Relaxed structures: Bi2Se3 on MgPSe3

In the stack, the two sheets are strained by up to about 3% to share a cell.

The stack (Bi18Mg8P8Se51), relaxed in r2SCAN+rVV10:
85
Lattice="12.5884 0 0 -6.2942 10.9018 0 0 0 27.9259" pbc="T T F"
Se 1.024 1.806 6.982
Se 7.319 1.807 6.984
Se -2.094 3.662 6.986
Se 4.198 3.661 6.983
Se 1.072 5.433 6.987
Se 7.365 5.435 6.984
Se -2.124 7.257 6.987
Se 4.169 7.257 6.985
Se -5.242 9.112 6.984
Se 1.052 9.114 6.986
Se -2.075 10.883 6.984
Se 4.219 10.886 6.983
P 0.001 3.631 7.605
P 6.293 3.635 7.601
P -3.148 9.085 7.606
P 3.148 9.087 7.604
Mg 3.148 1.817 8.667
Mg 9.441 1.817 8.668
Mg 0 7.268 8.667
Mg 6.294 7.267 8.668
Mg 0.001 0.005 8.763
Mg 6.3 0.002 8.766
Mg -3.147 5.458 8.765
Mg 3.149 5.452 8.766
P 0.003 3.629 9.827
P 6.292 3.634 9.822
P -3.15 9.086 9.828
P 3.15 9.088 9.825
Se 2.121 0.022 10.433
Se 5.234 1.823 10.436
Se 11.509 1.831 10.448
Se 8.386 3.619 10.44
Se -1.018 5.455 10.449
Se 2.074 7.293 10.446
Se 5.25 9.047 10.434
Se 8.423 0.012 10.46
Se 2.096 3.609 10.457
Se 5.261 5.454 10.451
Se 8.371 7.288 10.463
Se -1.058 9.057 10.459
Se 0.316 2.597 13.949
Se 6.61 6.23 13.948
Se 0.315 9.863 13.946
Se 4.497 2.602 13.956
Se 8.705 2.58 13.956
Se -1.798 6.235 13.954
Se 2.41 6.214 13.954
Se -3.883 9.848 13.957
Se 4.497 9.869 13.956
Bi 0.309 0.171 15.493
Bi 4.508 0.168 15.492
Bi 8.702 0.17 15.485
Bi -1.788 3.802 15.491
Bi 2.408 3.804 15.487
Bi 6.603 3.805 15.492
Bi -3.886 7.438 15.486
Bi 0.309 7.439 15.489
Bi 4.507 7.436 15.491
Se 2.406 1.374 17.423
Se 6.603 1.382 17.424
Se 10.804 1.382 17.42
Se 0.305 5.019 17.423
Se 4.511 5.019 17.422
Se 8.702 5.01 17.424
Se 2.408 8.645 17.422
Se -1.784 8.651 17.421
Se 6.6 8.651 17.422
Bi 0.31 2.593 19.36
Bi 4.506 2.591 19.359
Bi 8.701 2.594 19.359
Bi -1.788 6.225 19.36
Bi 2.407 6.227 19.357
Bi 6.605 6.227 19.36
Bi -3.887 9.861 19.359
Bi 0.309 9.861 19.359
Bi 4.507 9.858 19.36
Se 0.312 0.17 20.89
Se 4.505 0.17 20.892
Se 8.7 0.17 20.89
Se -1.787 3.804 20.892
Se 2.407 3.804 20.892
Se 6.604 3.804 20.892
Se -3.887 7.438 20.893
Se 0.31 7.437 20.891
Se 4.506 7.437 20.89
